Relaxed structures: P63/mmc Ti2AlC(0001) on R-3m CsICl2(01-12)

4 cells of Ti2AlC(0001) on 1 of CsICl2(01-12), with [1-100] along [01-1-1]; the film is strained by +3.0% and +2.2% in the plane and −1.2% along its normal. The learned potential PET-MAD placed the film on the substrate, for up to three pairs of terminations. DFT then relaxed up to 6 Å on each side of the interface, with the rest of the substrate held and the rest of the film rigid, and the same atoms of each slab alone.

The interface (8 Al, 8 C, 10 Cl, 5 Cs, 5 I and 16 Ti atoms), relaxed in r2SCAN+rVV10:
52
Lattice="5.4435 0 0 0 6.2363 0 0 0 48" pbc="T T F"
Cl 1.218 3.114 7.204
I 4.774 3.12 8.869
Cs 2.05 0.005 9.037
Cl 2.854 3.122 10.62
Cl 4.806 0.005 11.332
I 2.892 0 13.033
Cs 0.171 3.118 13.033
Cl 0.978 0 14.721
Cl 2.935 3.118 15.396
Cs 3.743 0 17.084
I 1.021 3.118 17.084
Cl 4.551 3.118 18.772
Cl 1.063 0 19.447
I 4.593 0 21.134
Cs 1.871 3.118 21.134
Cl 2.669 6.228 22.819
Cl 5.103 3.086 23.9
Cs 0.003 6.197 24.756
I 2.457 4.353 27.379
Cl 4.672 1.322 27.86
Ti 3.66 2.885 29.619
Ti 3.651 5.972 29.617
Ti 0.871 1.307 29.67
Ti 0.955 4.437 29.7
C 2.747 1.312 30.664
C 0.017 2.869 30.715
C 0.01 5.993 30.719
C 2.731 4.43 30.76
Ti 4.535 1.312 31.866
Ti 1.84 2.854 31.866
Ti 4.545 4.431 31.864
Ti 1.84 6.007 31.868
Al 0.912 1.313 34.106
Al 3.634 2.873 34.106
Al 0.912 4.432 34.106
Al 3.634 5.991 34.106
Ti 4.544 1.312 36.325
Ti 1.823 2.871 36.325
Ti 4.544 4.43 36.325
Ti 1.823 5.989 36.325
C 2.73 1.311 37.455
C 0.009 2.87 37.455
C 2.73 4.43 37.455
C 0.009 5.989 37.455
Ti 0.916 1.312 38.596
Ti 3.638 2.871 38.596
Ti 0.916 4.43 38.596
Ti 3.638 5.989 38.596
Al 4.558 1.312 40.798
Al 1.836 2.871 40.798
Al 4.558 4.43 40.798
Al 1.836 5.989 40.798

The strained slab of P63/mmc Ti2AlC(0001) alone (8 Al, 8 C and 16 Ti atoms), relaxed in r2SCAN+rVV10:
32
Lattice="5.4435 0 0 0 6.2363 0 0 0 25.6" pbc="T T F"
Ti 0.925 1.304 7.211
Ti 3.647 2.863 7.211
Ti 0.925 4.423 7.211
Ti 3.647 5.981 7.211
C 2.736 1.304 8.275
C 0.015 2.863 8.275
C 2.736 4.423 8.275
C 0.015 5.981 8.275
Ti 4.552 1.304 9.446
Ti 1.83 2.864 9.446
Ti 4.552 4.423 9.446
Ti 1.83 5.982 9.446
Al 0.914 1.306 11.68
Al 3.636 2.865 11.68
Al 0.914 4.424 11.68
Al 3.636 5.983 11.68
Ti 4.546 1.304 13.899
Ti 1.824 2.863 13.899
Ti 4.546 4.422 13.899
Ti 1.824 5.981 13.899
C 2.732 1.304 15.028
C 0.01 2.863 15.028
C 2.732 4.422 15.028
C 0.01 5.981 15.028
Ti 0.918 1.304 16.169
Ti 3.639 2.863 16.169
Ti 0.918 4.422 16.169
Ti 3.639 5.981 16.169
Al 4.559 1.304 18.372
Al 1.838 2.863 18.372
Al 4.559 4.422 18.372
Al 1.838 5.981 18.372
